Relaxed structures from a DFT study of Se on Si's site at the stacking fault (4,1) on (0001) in SiC (P63mc); 4H polytype

They can include metastable forms, forms that only their symmetry keeps from distorting, and reference structures, such as a clean host or a free molecule. Many lattices were held, and may come from another functional. Learned potentials proposed many of the starting structures, and made any amorphous part.

A periodic cell with the fault and a point defect at one site (108 C, 1 Se and 107 Si atoms), relaxed in r2SCAN:
216
Lattice="9.2277 -5.3276 0 0 10.6552 0 0 0 22.6585" pbc="T T T"
Si 4.614 -2.664 0.002
Si 7.69 -2.664 0.002
Si 0 0 0.002
Si 3.076 0 0.002
Si 6.152 0 0.002
Si 1.538 2.664 0.002
Si 4.613 2.664 0.002
Si 7.69 2.664 0.002
Si 0 5.328 0.002
Si 3.076 5.328 0.002
Si 6.151 5.328 0.002
Si 1.538 7.992 0.002
C 4.614 -2.663 1.895
C 7.691 -2.663 1.894
C 0.001 0.001 1.895
C 3.076 0.001 1.895
C 6.152 0 1.894
C 1.539 2.664 1.895
C 4.614 2.664 1.895
C 7.69 2.665 1.895
C 0.001 5.328 1.895
C 3.076 5.328 1.894
C 6.153 5.328 1.895
C 1.538 7.992 1.895
Si 6.153 -3.551 2.519
Si 1.539 -0.887 2.52
Si 4.615 -0.887 2.52
Si 7.691 -0.887 2.519
Si 0.001 1.777 2.519
Si 3.077 1.777 2.52
Si 6.153 1.776 2.519
Si 1.539 4.44 2.519
Si 4.615 4.44 2.519
Si 7.691 4.44 2.52
Si 0.001 7.104 2.52
Si 3.077 7.104 2.519
C 6.154 -3.551 4.406
C 1.54 -0.887 4.406
C 4.616 -0.887 4.406
C 7.692 -0.887 4.406
C 0.002 1.777 4.406
C 3.078 1.777 4.406
C 6.154 1.777 4.405
C 1.54 4.441 4.406
C 4.615 4.441 4.405
C 7.692 4.441 4.407
C 0.002 7.105 4.406
C 3.078 7.105 4.406
Si 7.692 -4.439 5.039
Si 3.078 -1.775 5.038
Si 6.154 -1.775 5.038
Si 1.54 0.889 5.038
Si 4.617 0.889 5.037
Si 7.692 0.889 5.038
Si 0.002 3.553 5.038
Si 3.078 3.553 5.037
Si 6.153 3.552 5.037
Si 1.54 6.217 5.038
Si 4.616 6.217 5.038
Si 0.002 8.88 5.039
C 7.693 -4.439 6.932
C 3.079 -1.774 6.931
C 6.156 -1.775 6.93
C 1.541 0.889 6.932
C 4.618 0.889 6.93
C 7.693 0.889 6.93
C 0.003 3.553 6.931
C 3.079 3.554 6.93
C 6.153 3.552 6.929
C 1.542 6.218 6.93
C 4.617 6.217 6.93
C 0.003 8.881 6.932
Si 6.154 -3.551 7.557
Si 1.542 -0.887 7.554
Si 4.619 -0.888 7.552
Si 7.693 -0.887 7.557
Si 0.003 1.778 7.554
Si 3.081 1.778 7.55
Si 6.156 1.777 7.556
Si 1.54 4.443 7.552
Si 4.618 4.442 7.556
Si 7.689 4.439 7.553
Si 0.003 7.104 7.557
Si 3.08 7.105 7.557
C 6.156 -3.551 9.443
C 4.622 -0.891 9.441
C 7.694 -0.889 9.443
C 3.083 1.779 9.444
C 6.155 1.776 9.442
C 1.541 4.447 9.441
C 4.616 4.44 9.442
C 7.684 4.435 9.442
C 0.004 7.105 9.443
C 3.079 7.106 9.443
C 1.541 -0.886 9.452
C 0.005 1.776 9.452
Si 3.091 0.002 10.029
Si 1.548 2.674 10.029
Si 9.215 5.319 10.033
Si 7.686 -2.662 10.071
Si 6.159 0.002 10.07
Si 4.623 2.668 10.07
Si 7.692 2.657 10.069
Si 0 5.331 10.067
Si 3.082 5.331 10.07
Si 6.148 5.331 10.068
Si 1.539 7.985 10.071
Si 4.618 7.988 10.067
C 3.167 -0.029 11.946
C 1.56 2.755 11.945
C 9.12 5.264 11.947
C 4.618 -2.663 11.953
C 7.692 -2.664 11.961
C 6.162 -0.002 11.955
C 4.625 2.669 11.957
C 7.686 2.651 11.955
C 0.004 5.329 11.953
C 3.08 5.336 11.955
C 6.14 5.33 11.955
C 1.54 7.991 11.961
Se 1.518 0.876 12.549
Si 6.148 -1.771 12.583
Si 9.198 -1.751 12.599
Si 4.665 0.91 12.596
Si 7.691 0.882 12.58
Si 9.215 3.499 12.598
Si 3.122 3.583 12.595
Si 6.16 3.556 12.584
Si 1.542 6.208 12.583
Si 4.61 6.218 12.58
Si 7.639 6.229 12.598
Si 3.084 8.839 12.599
C 6.149 -1.777 14.471
C 9.226 -1.774 14.474
C 1.535 0.885 14.499
C 4.619 0.887 14.473
C 7.69 0.885 14.47
C 9.222 3.543 14.475
C 3.079 3.555 14.473
C 6.152 3.551 14.471
C 1.536 6.212 14.471
C 4.612 6.215 14.47
C 7.68 6.213 14.475
C 3.077 8.875 14.474
Si 9.189 -3.533 15.104
Si 4.615 -0.891 15.1
Si 7.682 -0.886 15.101
Si 3.11 1.794 15.103
Si 6.159 1.778 15.101
Si 9.225 1.764 15.105
Si 1.537 4.44 15.1
Si 4.62 4.443 15.101
Si 7.683 4.435 15.101
Si 3.075 7.094 15.101
Si 6.141 7.105 15.105
Si 1.536 9.722 15.104
C 9.225 -3.557 16.989
C 4.61 -0.891 16.993
C 7.685 -0.891 16.994
C 3.069 1.771 16.988
C 6.148 1.773 16.995
C 9.224 1.772 16.997
C 1.534 4.437 16.993
C 4.61 4.437 16.995
C 7.685 4.436 16.994
C 3.072 7.1 16.995
C 6.147 7.101 16.996
C 1.533 9.767 16.989
Si 6.148 -1.779 17.626
Si 9.225 -1.775 17.623
Si 1.534 0.885 17.624
Si 4.613 0.883 17.623
Si 7.686 0.885 17.626
Si 6.147 3.549 17.625
Si 9.22 3.548 17.625
Si 3.071 3.552 17.623
Si 1.534 6.213 17.626
Si 4.61 6.213 17.626
Si 7.683 6.21 17.625
Si 3.075 8.876 17.623
C 6.149 -1.777 19.518
C 9.225 -1.778 19.515
C 1.535 0.887 19.514
C 4.611 0.887 19.515
C 7.687 0.887 19.518
C 3.074 3.549 19.515
C 6.15 3.551 19.518
C 9.226 3.551 19.517
C 1.536 6.214 19.518
C 4.611 6.214 19.518
C 7.688 6.215 19.517
C 3.073 8.878 19.515
Si 9.225 -3.553 20.142
Si 4.612 -0.889 20.142
Si 7.688 -0.889 20.143
Si 3.074 1.775 20.142
Si 6.15 1.775 20.143
Si 9.226 1.774 20.143
Si 1.536 4.438 20.142
Si 4.612 4.438 20.143
Si 7.688 4.438 20.143
Si 3.074 7.102 20.143
Si 6.149 7.103 20.143
Si 1.536 9.766 20.142
C 6.152 -3.552 22.029
C 1.538 -0.888 22.028
C 4.613 -0.888 22.028
C 7.69 -0.888 22.029
C 0 1.776 22.028
C 3.075 1.776 22.028
C 6.151 1.776 22.029
C 1.537 4.439 22.028
C 4.613 4.439 22.029
C 7.69 4.44 22.029
C 0 7.104 22.029
C 3.075 7.104 22.029

A periodic cell with the fault and a point defect at one site (108 C, 1 Se and 107 Si atoms), relaxed in r2SCAN:
216
Lattice="9.2277 -5.3276 0 0 10.6552 0 0 0 22.6585" pbc="T T T"
Si 7.688 -2.664 -0.001
Si 3.075 -0.001 -0.001
Si 6.15 -0.001 -0.001
Si 9.226 0 -0.001
Si 1.537 2.663 -0.001
Si 4.612 2.663 -0.001
Si 7.688 2.663 -0.001
Si 3.074 5.327 -0.001
Si 6.151 5.327 -0.001
Si 9.226 5.327 -0.001
Si 1.537 7.991 -0.001
Si 4.613 7.991 -0.001
C 4.614 -2.664 1.894
C 7.689 -2.664 1.894
C 0 0 1.895
C 3.076 0 1.894
C 6.151 0 1.894
C 1.537 2.664 1.894
C 4.614 2.664 1.894
C 7.689 2.664 1.894
C -0.001 5.328 1.894
C 3.075 5.327 1.894
C 6.151 5.327 1.894
C 1.538 7.991 1.894
Si 6.152 -3.552 2.516
Si 1.538 -0.888 2.515
Si 4.614 -0.888 2.516
Si 7.689 -0.887 2.516
Si 0 1.776 2.515
Si 3.076 1.776 2.515
Si 6.151 1.775 2.516
Si 1.538 4.44 2.516
Si 4.613 4.44 2.516
Si 7.689 4.439 2.516
Si 0 7.104 2.516
Si 3.076 7.103 2.516
C 6.154 -3.551 4.406
C 1.54 -0.888 4.407
C 4.616 -0.888 4.405
C 7.691 -0.886 4.405
C 0.001 1.777 4.407
C 3.078 1.777 4.404
C 6.153 1.776 4.404
C 1.539 4.441 4.405
C 4.614 4.441 4.405
C 7.69 4.44 4.408
C 0.001 7.105 4.406
C 3.078 7.103 4.405
Si 7.691 -4.438 5.034
Si 3.081 -1.777 5.032
Si 6.154 -1.775 5.037
Si 1.542 0.89 5.03
Si 4.616 0.888 5.037
Si 7.691 0.889 5.037
Si 0.002 3.556 5.032
Si 3.077 3.553 5.037
Si 6.149 3.55 5.033
Si 1.54 6.217 5.037
Si 4.616 6.216 5.037
Si 0.002 8.879 5.034
C 7.695 -4.438 6.938
C 3.085 -1.777 6.93
C 6.157 -1.775 6.93
C 1.545 0.892 6.931
C 4.617 0.889 6.929
C 7.694 0.891 6.93
C 6.147 3.549 6.929
C 0.004 3.56 6.93
C 3.079 3.554 6.929
C 1.541 6.219 6.93
C 4.618 6.218 6.93
C 0.004 8.883 6.938
Si 1.553 -0.886 7.518
Si 0.009 1.787 7.518
Si 7.679 4.433 7.52
Si 6.149 -3.548 7.561
Si 4.622 -0.884 7.559
Si 7.69 -0.883 7.557
Si 3.087 1.782 7.56
Si 6.154 1.771 7.559
Si 1.546 4.445 7.559
Si 4.611 4.444 7.559
Si 0.003 7.099 7.561
Si 3.08 7.101 7.557
C 6.155 -3.55 9.446
C 1.625 -0.912 9.431
C 4.625 -0.888 9.44
C 7.696 -0.885 9.44
C 3.089 1.783 9.443
C 6.152 1.766 9.441
C 0.023 1.863 9.431
C 1.544 4.449 9.44
C 4.606 4.444 9.441
C 7.591 4.382 9.431
C 0.003 7.105 9.446
C 3.082 7.107 9.44
Si 4.612 -2.657 10.077
Si 7.661 -2.637 10.091
Si 3.129 0.025 10.089
Si 6.155 -0.003 10.074
Si 7.68 2.614 10.091
Si 1.586 2.697 10.089
Si 4.625 2.67 10.076
Si 0.006 5.322 10.077
Si 3.075 5.332 10.074
Si 6.104 5.345 10.091
Se 9.214 5.32 10.055
Si 1.547 7.953 10.091
C 4.614 -2.663 11.959
C 7.691 -2.66 11.961
C 0.002 0.001 11.997
C 3.084 0.001 11.961
C 6.154 0 11.958
C 1.543 2.671 11.961
C 4.617 2.665 11.958
C 7.687 2.659 11.963
C 0.001 5.327 11.959
C 3.076 5.33 11.958
C 6.146 5.328 11.963
C 1.542 7.99 11.961
Si 7.652 -4.417 12.593
Si 3.079 -1.777 12.587
Si 6.147 -1.771 12.586
Si 1.576 0.91 12.591
Si 4.624 0.893 12.587
Si 7.688 0.878 12.59
Si 6.146 3.548 12.587
Si 0.001 3.555 12.586
Si 3.085 3.558 12.587
Si 1.539 6.209 12.587
Si 4.604 6.219 12.59
Si 0.001 8.835 12.593
C 6.148 -1.778 14.472
C 9.225 -1.777 14.471
C 1.531 0.884 14.467
C 4.611 0.886 14.472
C 7.686 0.885 14.474
C 6.148 3.55 14.472
C 3.073 3.551 14.472
C 9.223 3.553 14.469
C 1.534 6.213 14.472
C 4.609 6.214 14.474
C 7.688 6.211 14.469
C 3.073 8.878 14.471
Si 9.225 -3.551 15.097
Si 4.61 -0.89 15.101
Si 7.686 -0.89 15.1
Si 3.075 1.776 15.099
Si 6.149 1.774 15.101
Si 9.223 1.769 15.101
Si 1.534 4.437 15.101
Si 4.611 4.438 15.101
Si 7.682 4.435 15.101
Si 3.072 7.102 15.1
Si 6.143 7.103 15.101
Si 1.537 9.764 15.097
C 9.223 -3.555 16.992
C 4.609 -0.891 16.995
C 7.685 -0.891 16.995
C 3.07 1.773 16.993
C 6.147 1.773 16.995
C 9.223 1.774 16.994
C 1.533 4.437 16.995
C 4.609 4.437 16.995
C 7.685 4.437 16.994
C 3.071 7.101 16.995
C 6.148 7.101 16.994
C 1.533 9.765 16.992
Si 6.148 -1.778 17.623
Si 9.223 -1.778 17.622
Si 1.533 0.885 17.621
Si 4.609 0.885 17.622
Si 7.685 0.885 17.622
Si 3.071 3.549 17.622
Si 6.147 3.549 17.623
Si 9.223 3.55 17.622
Si 1.534 6.213 17.623
Si 4.609 6.213 17.622
Si 7.686 6.213 17.622
Si 3.072 8.877 17.622
C 6.149 -1.778 19.517
C 9.225 -1.778 19.517
C 1.535 0.886 19.516
C 4.611 0.886 19.517
C 7.687 0.886 19.517
C 3.073 3.55 19.517
C 6.149 3.55 19.517
C 9.225 3.55 19.517
C 1.535 6.214 19.517
C 4.611 6.214 19.517
C 7.687 6.214 19.517
C 3.073 8.878 19.517
Si 9.225 -3.553 20.14
Si 4.611 -0.89 20.14
Si 7.687 -0.889 20.139
Si 3.073 1.774 20.14
Si 6.149 1.774 20.14
Si 9.225 1.774 20.14
Si 1.535 4.438 20.14
Si 4.611 4.438 20.14
Si 7.687 4.438 20.14
Si 3.073 7.102 20.14
Si 6.149 7.102 20.14
Si 1.535 9.766 20.14
C 9.226 -3.553 22.028
C 4.612 -0.889 22.028
C 7.688 -0.889 22.028
C 3.074 1.775 22.028
C 6.15 1.775 22.028
C 9.226 1.775 22.029
C 1.536 4.439 22.028
C 4.612 4.439 22.028
C 7.688 4.439 22.029
C 3.075 7.103 22.028
C 6.151 7.102 22.029
C 1.536 9.767 22.028

A periodic cell with the fault and a point defect at one site (108 C, 1 Se and 107 Si atoms), relaxed in r2SCAN:
216
Lattice="9.2277 -5.3276 0 0 10.6552 0 0 0 22.6585" pbc="T T T"
Si 7.691 -2.657 -0.001
Si 7.696 2.663 0.004
Si 6.155 5.333 0.003
Si 1.545 7.988 -0.001
C 4.991 2.881 1.728
C 4.618 -2.659 1.893
C 7.679 -2.64 1.896
C 3.036 -0.124 1.882
C 6.155 0.014 1.888
C 1.411 2.691 1.882
C 7.773 2.66 1.898
C 0.006 5.328 1.893
C 3.09 5.322 1.888
C 6.191 5.401 1.898
C 1.554 7.969 1.896
C -0.001 10.654 1.896
Si 9.169 -3.567 2.534
Si 6.161 -3.519 2.522
Si 4.639 -0.9 2.524
Si 7.693 -0.877 2.516
Se 3.035 1.752 2.548
Si 6.219 1.809 2.488
Si 7.689 4.438 2.511
Si 1.541 4.467 2.524
Si 4.676 4.48 2.488
Si 0.033 7.094 2.522
Si 3.088 7.1 2.516
Si 1.496 9.723 2.534
C 9.205 -3.56 4.418
C 4.607 -0.89 4.408
C 7.684 -0.89 4.407
C 6.143 1.774 4.395
C 9.226 1.765 4.413
C 1.533 4.434 4.408
C 4.609 4.432 4.395
C 7.681 4.434 4.407
C 3.072 7.098 4.407
C 6.142 7.106 4.413
C 1.52 9.751 4.419
C 3.019 1.743 4.543
Si 6.148 -1.779 5.045
Si 9.216 -1.781 5.043
Si 7.682 0.885 5.037
Si 6.143 3.546 5.034
Si 9.211 3.536 5.046
Si 1.534 6.213 5.045
Si 4.608 6.21 5.037
Si 7.668 6.208 5.046
Si 3.066 8.871 5.043
Si 1.48 0.854 5.083
Si 4.628 0.871 5.054
Si 3.069 3.572 5.054
C 6.144 -1.779 6.936
C 9.221 -1.782 6.936
C 4.608 0.883 6.939
C 7.682 0.883 6.932
C 3.069 3.549 6.939
C 6.143 3.546 6.932
C 9.216 3.542 6.938
C 1.532 6.21 6.936
C 4.606 6.21 6.932
C 7.676 6.209 6.938
C 3.067 8.876 6.936
C 1.511 0.872 6.961
Si 9.21 -3.557 7.571
Si 4.607 -0.894 7.563
Si 7.682 -0.891 7.56
Si 3.062 1.768 7.559
Si 6.147 1.773 7.561
Si 9.219 1.768 7.56
Si 1.529 4.436 7.563
Si 4.61 4.436 7.561
Si 7.68 4.433 7.561
Si 3.07 7.098 7.56
Si 6.141 7.099 7.56
Si 1.525 9.754 7.571
C 4.608 -0.891 9.447
C 7.684 -0.891 9.446
C 3.069 1.772 9.445
C 6.147 1.773 9.446
C 9.222 1.771 9.447
C 1.533 4.436 9.447
C 4.609 4.436 9.446
C 7.684 4.436 9.447
C 3.071 7.1 9.446
C 6.145 7.101 9.447
C 9.218 -3.554 9.453
C 1.532 9.759 9.453
Si 7.682 -2.666 10.076
Si 3.07 -0.004 10.074
Si 6.147 -0.002 10.073
Si 9.222 -0.004 10.074
Si 1.532 2.66 10.074
Si 4.609 2.661 10.072
Si 7.685 2.661 10.074
Si 3.071 5.324 10.073
Si 6.147 5.325 10.074
Si 9.222 5.324 10.075
Si 1.533 7.985 10.076
Si 4.608 7.988 10.074
C 7.685 -2.665 11.961
C 3.073 -0.002 11.96
C 6.149 -0.001 11.959
C 9.225 -0.003 11.96
C 1.535 2.662 11.96
C 4.611 2.662 11.958
C 7.687 2.662 11.96
C 3.073 5.325 11.959
C 6.149 5.326 11.96
C 9.225 5.326 11.961
C 1.535 7.988 11.961
C 4.61 7.99 11.96
Si 6.148 -1.777 12.586
Si 9.225 -1.778 12.585
Si 1.535 0.886 12.586
Si 4.611 0.887 12.585
Si 7.687 0.886 12.585
Si 3.073 3.55 12.585
Si 6.149 3.55 12.585
Si 9.225 3.55 12.586
Si 1.535 6.213 12.586
Si 4.611 6.214 12.585
Si 7.687 6.214 12.586
Si 3.073 8.878 12.586
C 7.689 -4.44 14.471
C 3.075 -1.776 14.471
C 6.15 -1.776 14.47
C 1.537 0.887 14.471
C 4.613 0.887 14.471
C 7.689 0.887 14.471
C 0 3.55 14.471
C 3.075 3.551 14.471
C 6.151 3.551 14.47
C 1.538 6.214 14.471
C 4.613 6.215 14.471
C 0 8.879 14.471
Si 6.152 -3.552 15.1
Si 1.537 -0.888 15.103
Si 4.613 -0.888 15.102
Si 7.69 -0.889 15.101
Si 0 1.775 15.103
Si 3.075 1.775 15.102
Si 6.151 1.775 15.101
Si 1.538 4.439 15.102
Si 4.613 4.439 15.102
Si 7.689 4.439 15.101
Si 0.001 7.103 15.1
Si 3.075 7.104 15.101
C 6.155 -3.55 16.99
C 1.539 -0.887 16.995
C 4.615 -0.887 16.993
C 7.692 -0.889 16.99
C 0.002 1.775 16.995
C 3.077 1.776 16.992
C 6.153 1.775 16.992
C 1.539 4.439 16.993
C 4.614 4.441 16.992
C 7.691 4.44 16.991
C 0.003 7.104 16.99
C 3.076 7.105 16.99
Si 7.691 -4.44 17.622
Si 3.077 -1.775 17.623
Si 6.154 -1.774 17.622
Si 1.541 0.889 17.627
Si 4.614 0.889 17.623
Si 7.695 0.887 17.617
Si 0.002 3.551 17.623
Si 3.077 3.551 17.623
Si 6.154 3.553 17.62
Si 1.541 6.216 17.622
Si 4.616 6.22 17.617
Si 0.001 8.88 17.622
C 7.692 -4.44 19.514
C 3.078 -1.773 19.515
C 6.156 -1.772 19.514
C 1.545 0.891 19.522
C 4.617 0.89 19.515
C 7.703 0.886 19.501
C 0.004 3.551 19.515
C 3.08 3.552 19.515
C 6.155 3.553 19.508
C 1.544 6.216 19.514
C 4.619 6.227 19.502
C 0.002 8.88 19.514
Si 6.156 -3.547 20.138
Si 1.538 -0.887 20.138
Si 4.618 -0.885 20.138
Si 7.695 -0.885 20.138
Si 0.001 1.774 20.138
Si 6.168 1.771 20.124
Si 1.543 4.441 20.138
Si 7.69 4.439 20.141
Si 4.618 4.455 20.124
Si 0.006 7.104 20.138
Si 3.082 7.106 20.138
Si 3.085 1.78 20.153
C 6.159 -3.544 22.024
C 1.537 -0.888 22.026
C 4.618 -0.887 22.028
C 7.697 -0.886 22.027
C 0 1.774 22.026
C 6.183 1.762 21.987
C 1.541 4.442 22.028
C 7.691 4.44 22.029
C 4.618 4.473 21.987
C 0.011 7.105 22.023
C 3.082 7.108 22.026
C 3.099 1.789 22.064
Si 3.077 -0.006 22.636
Si 6.157 0.009 22.647
Si 1.534 2.667 22.636
Si 4.7 2.713 22.632
Si 3.087 5.327 22.647
Si 4.621 -2.663 22.655
Si 0.005 5.332 22.655
Si -0.001 10.654 22.656

A periodic cell with the fault and a point defect at one site (108 C, 1 Se and 107 Si atoms), relaxed in r2SCAN:
216
Lattice="9.2277 -5.3276 0 0 10.6552 0 0 0 22.6585" pbc="T T T"
Si 7.689 -2.665 0.002
Si 3.075 -0.001 0.003
Si 6.151 -0.001 0.003
Si 9.226 -0.001 0.003
Si 1.537 2.663 0.003
Si 4.613 2.663 0.003
Si 7.689 2.663 0.003
Si 3.075 5.326 0.003
Si 6.151 5.327 0.003
Si 1.537 7.99 0.002
Si 4.613 7.99 0.003
Si -0.001 10.654 0.003
C 7.688 -2.665 1.894
C 3.075 -0.001 1.894
C 6.151 -0.001 1.895
C 9.226 -0.001 1.894
C 1.537 2.663 1.894
C 4.613 2.663 1.894
C 7.689 2.663 1.894
C 3.075 5.326 1.895
C 6.151 5.327 1.894
C 9.227 5.326 1.894
C 1.537 7.99 1.894
C 4.613 7.99 1.894
Si 9.226 -3.553 2.517
Si 4.613 -0.889 2.518
Si 7.689 -0.889 2.518
Si 3.075 1.775 2.517
Si 6.151 1.775 2.518
Si 9.226 1.775 2.517
Si 1.537 4.438 2.518
Si 4.613 4.439 2.518
Si 7.688 4.438 2.517
Si 3.075 7.102 2.517
Si 6.15 7.102 2.517
Si 1.537 9.766 2.518
C 9.226 -3.553 4.403
C 4.613 -0.889 4.404
C 7.689 -0.889 4.403
C 3.075 1.775 4.403
C 6.151 1.774 4.403
C 9.226 1.774 4.402
C 1.537 4.439 4.403
C 4.613 4.439 4.403
C 7.688 4.438 4.402
C 3.075 7.102 4.403
C 6.15 7.102 4.402
C 1.536 9.766 4.403
Si 6.152 -1.778 5.032
Si 9.226 -1.777 5.034
Si 1.536 0.886 5.032
Si 4.613 0.887 5.033
Si 7.689 0.886 5.034
Si 9.225 3.55 5.033
Si 3.075 3.551 5.033
Si 6.15 3.55 5.034
Si 1.537 6.216 5.032
Si 4.613 6.215 5.034
Si 7.687 6.214 5.033
Si 3.075 8.878 5.034
C 3.075 -1.776 6.926
C 6.154 -1.78 6.923
C 1.536 0.886 6.924
C 4.613 0.887 6.925
C 7.689 0.886 6.926
C 6.148 3.549 6.924
C 9.224 3.55 6.923
C 0 3.55 6.926
C 3.075 3.551 6.925
C 1.537 6.219 6.923
C 4.612 6.215 6.926
C 7.687 6.213 6.923
Si 9.223 -3.557 7.546
Si 4.619 -0.891 7.542
Si 3.074 1.774 7.544
Si 1.538 4.445 7.542
Si 1.532 9.765 7.546
Si 7.69 -0.89 7.551
Si 6.151 1.774 7.551
Si 9.226 1.776 7.551
Si 4.613 4.439 7.551
Si 7.686 4.437 7.55
Si 3.075 7.104 7.551
Si 6.151 7.101 7.551
C 9.222 -3.557 9.432
C 4.626 -0.892 9.427
C 7.692 -0.89 9.439
C 3.072 1.773 9.439
C 6.152 1.774 9.437
C 9.226 1.777 9.439
C 4.612 4.44 9.437
C 7.686 4.437 9.43
C 1.541 4.452 9.427
C 3.076 7.105 9.438
C 6.153 7.101 9.439
C 1.531 9.764 9.432
Si 3.076 -0.021 10.013
Si 1.521 2.673 10.013
Si 7.69 -2.666 10.067
Si 6.158 0.001 10.066
Si 4.619 2.666 10.062
Si 7.688 2.667 10.068
Si -0.001 5.33 10.064
Si 3.08 5.331 10.066
Si 6.154 5.324 10.068
Si 9.224 5.325 10.082
Si 1.537 7.992 10.067
Si 4.616 7.989 10.064
C 3.192 -0.1 11.883
C 4.623 2.668 11.944
C 1.51 2.813 11.883
C 9.176 5.297 11.934
C 4.624 -2.67 11.955
C 7.682 -2.668 11.955
C 6.17 -0.003 11.957
C 7.689 2.658 11.957
C 0 5.339 11.955
C 3.083 5.344 11.956
C 6.146 5.329 11.957
C 1.531 7.986 11.955
Si 6.151 -1.777 12.583
Si 9.181 -1.751 12.58
Si 4.646 0.902 12.592
Si 7.694 0.894 12.581
Si 3.105 3.572 12.592
Si 6.16 3.556 12.575
Si 9.225 3.567 12.575
Si 1.537 6.215 12.584
Si 4.622 6.215 12.581
Si 7.702 6.205 12.575
Si 3.074 8.825 12.58
Se 1.945 1.123 12.745
C 6.149 -1.779 14.472
C 9.224 -1.781 14.469
C 4.622 0.878 14.48
C 7.689 0.884 14.471
C 6.148 3.549 14.47
C 9.22 3.544 14.47
C 3.072 3.563 14.48
C 1.534 6.214 14.472
C 4.611 6.216 14.471
C 7.68 6.213 14.47
C 3.07 8.879 14.469
C 1.509 0.871 14.633
Si 9.18 -3.546 15.128
Si 4.615 -0.892 15.108
Si 7.682 -0.887 15.104
Si 3.103 1.791 15.118
Si 6.156 1.773 15.107
Si 9.223 1.771 15.1
Si 1.536 4.442 15.108
Si 4.614 4.444 15.107
Si 7.688 4.438 15.102
Si 3.073 7.096 15.104
Si 6.146 7.102 15.1
Si 1.52 9.722 15.128
C 9.222 -3.548 17.011
C 4.611 -0.89 17
C 7.688 -0.888 16.997
C 3.085 1.781 17.012
C 6.153 1.776 16.999
C 9.226 1.774 16.996
C 1.535 4.438 17
C 4.615 4.44 16.999
C 7.689 4.439 16.997
C 3.075 7.102 16.997
C 6.15 7.103 16.996
C 1.539 9.759 17.011
Si 6.15 -1.777 17.627
Si 9.225 -1.772 17.634
Si 1.541 0.889 17.629
Si 4.617 0.888 17.633
Si 7.689 0.888 17.627
Si 9.223 3.548 17.632
Si 3.077 3.554 17.633
Si 6.152 3.551 17.628
Si 1.536 6.215 17.627
Si 4.614 6.215 17.627
Si 7.684 6.213 17.632
Si 3.078 8.875 17.634
C 6.151 -1.777 19.52
C 9.227 -1.775 19.524
C 1.537 0.887 19.52
C 4.615 0.886 19.524
C 7.689 0.887 19.52
C 3.075 3.553 19.524
C 6.151 3.551 19.521
C 9.225 3.55 19.522
C 1.537 6.215 19.52
C 4.613 6.215 19.52
C 7.688 6.214 19.522
C 3.076 8.877 19.524
Si 9.226 -3.553 20.145
Si 4.614 -0.889 20.147
Si 7.688 -0.888 20.146
Si 3.076 1.775 20.145
Si 6.152 1.775 20.146
Si 9.227 1.774 20.145
Si 1.537 4.44 20.147
Si 4.613 4.44 20.146
Si 7.688 4.438 20.146
Si 3.075 7.102 20.146
Si 6.15 7.103 20.145
Si 1.537 9.766 20.145
C 9.227 -3.553 22.03
C 4.613 -0.889 22.031
C 7.688 -0.888 22.031
C 3.075 1.775 22.03
C 6.151 1.775 22.031
C 9.227 1.775 22.03
C 1.537 4.439 22.031
C 4.613 4.439 22.031
C 7.689 4.439 22.031
C 3.075 7.102 22.031
C 6.151 7.103 22.03
C 1.537 9.766 22.03
